Relaxed crystal structures

Sr2RhAs (Cmcm), relaxed in r2SCAN:
{"group": "Cmcm", "cell": {"a": 9.14, "b": 7.236, "c": 5.933}, "sites": [["Sr", "8g", 0.3224, 0.1651, 0.25], ["Rh", "4a", 0, 0, 0], ["As", "4c", 0, 0.2828, 0.25]]}

TiRhAs (F-43m), relaxed in r2SCAN:
{"group": "F-43m", "cell": {"a": 5.856}, "sites": [["Ti", "4b", 0.5, 0.5, 0.5], ["Rh", "4c", 0.25, 0.25, 0.25], ["As", "4a", 0, 0, 0]]}
